Relaxed structures: Ba2AgSi

Films of Ba2AgSi with (11-20) faces were cut to different thicknesses. Each has the bulk's composition, and bare surfaces. Indices refer to the conventional cell of the ordered crystal (R3m). The in-plane lattice was held at the bulk's, and all atoms relaxed.

Ba2AgSi (R3m), relaxed in PBEsol:
{"group": "R3m", "cell": {"a": 4.566, "c": 25.855}, "sites": [["Ag", "3a", 0, 0, 0.4163], ["Ba", "3a", 0, 0, 0.0036], ["Ba", "3a", 0, 0, 0.1624], ["Si", "3a", 0, 0, 0.75]]}

The (11-20) surface of Ba2AgSi (R3m), 4.6 Å film, relaxed in r2SCAN:
8
Lattice="9.262 0.0278 0 -2.3542 7.696 0 0 0 15.2823" pbc="T T F"
Ba 3.977 2.682 6.433
Ag 6.811 0.491 6.531
Ba 7.93 3.982 6.486
Si 5.171 5.764 6.68
Si 6.348 1.916 8.602
Ba 9.107 0.134 8.797
Ag 5.634 4.339 8.751
Ba 2.8 6.53 8.85

The (11-20) surface of Ba2AgSi (R3m), 4.6 Å film, relaxed in PBEsol:
8
Lattice="9.012 0 0 -2.3134 7.5625 0 0 0 15.2823" pbc="T T F"
Ba 3.873 2.601 6.431
Ag 6.625 0.495 6.527
Ba 7.702 3.86 6.479
Si 5.006 5.657 6.663
Si 6.163 1.875 8.62
Ba 8.859 0.078 8.804
Ag 5.468 4.276 8.755
Ba 2.716 6.382 8.852

The (11-20) surface of Ba2AgSi (R3m), 6.8 Å film, relaxed in r2SCAN:
12
Lattice="9.262 0.0278 0 -2.3542 7.696 0 0 0 17.5645" pbc="T T F"
Ba 4.027 2.696 6.459
Ba 7.906 3.94 6.495
Si 5.188 5.748 6.477
Ag 6.807 0.476 6.717
Ba 9.253 0.042 8.782
Si 6.312 2.055 8.782
Ag 5.559 4.58 8.782
Ba 2.685 6.358 8.782
Ag 6.807 0.476 10.848
Ba 4.027 2.696 11.105
Ba 7.906 3.94 11.069
Si 5.188 5.748 11.087

The (11-20) surface of Ba2AgSi (R3m), 6.8 Å film, relaxed in PBEsol:
12
Lattice="9.012 0 0 -2.3134 7.5625 0 0 0 17.5645" pbc="T T F"
Ba 3.892 2.618 6.487
Ba 7.704 3.827 6.523
Si 5.033 5.636 6.499
Ag 6.616 0.477 6.703
Ba -0.004 0.023 8.782
Si 6.129 1.982 8.782
Ag 5.401 4.471 8.782
Ba 2.589 6.244 8.782
Ag 6.616 0.477 10.861
Ba 7.704 3.827 11.041
Ba 3.892 2.618 11.078
Si 5.033 5.636 11.066

The (11-20) surface of Ba2AgSi (R3m), 9.1 Å film, relaxed in r2SCAN:
16
Lattice="9.262 0.0278 0 -2.3542 7.696 0 0 0 19.8468" pbc="T T F"
Ba 4.004 2.763 6.443
Ba 7.902 3.87 6.483
Si 5.241 5.75 6.554
Ag 6.818 0.453 6.699
Si 6.303 1.996 8.717
Ba 9.242 0.05 8.825
Ba 2.694 6.412 8.8
Ag 5.572 4.543 8.867
Ag 6.75 0.695 10.98
Ba 3.872 2.564 11.047
Ba 8.065 3.898 11.022
Si 5.125 5.844 11.13
Ag 5.641 4.301 13.148
Si 6.418 1.902 13.293
Ba 2.827 6.611 13.404
Ba 6.725 7.718 13.364

The (11-20) surface of Ba2AgSi (R3m), 9.1 Å film, relaxed in PBEsol:
16
Lattice="9.012 0 0 -2.3134 7.5625 0 0 0 19.8468" pbc="T T F"
Ba 3.886 2.661 6.493
Ba 7.696 3.769 6.533
Si 5.068 5.638 6.596
Ag 6.627 0.456 6.714
Ba 0.01 0.034 8.834
Si 6.13 1.94 8.754
Ba 2.572 6.286 8.808
Ag 5.411 4.441 8.876
Ag 6.567 0.66 10.971
Ba 3.729 2.505 11.039
Ba -1.146 3.815 11.013
Si 4.973 5.721 11.093
Ag 5.47 4.238 13.133
Si 6.225 1.856 13.251
Ba 6.54 7.55 13.313
Ba 2.729 6.442 13.354
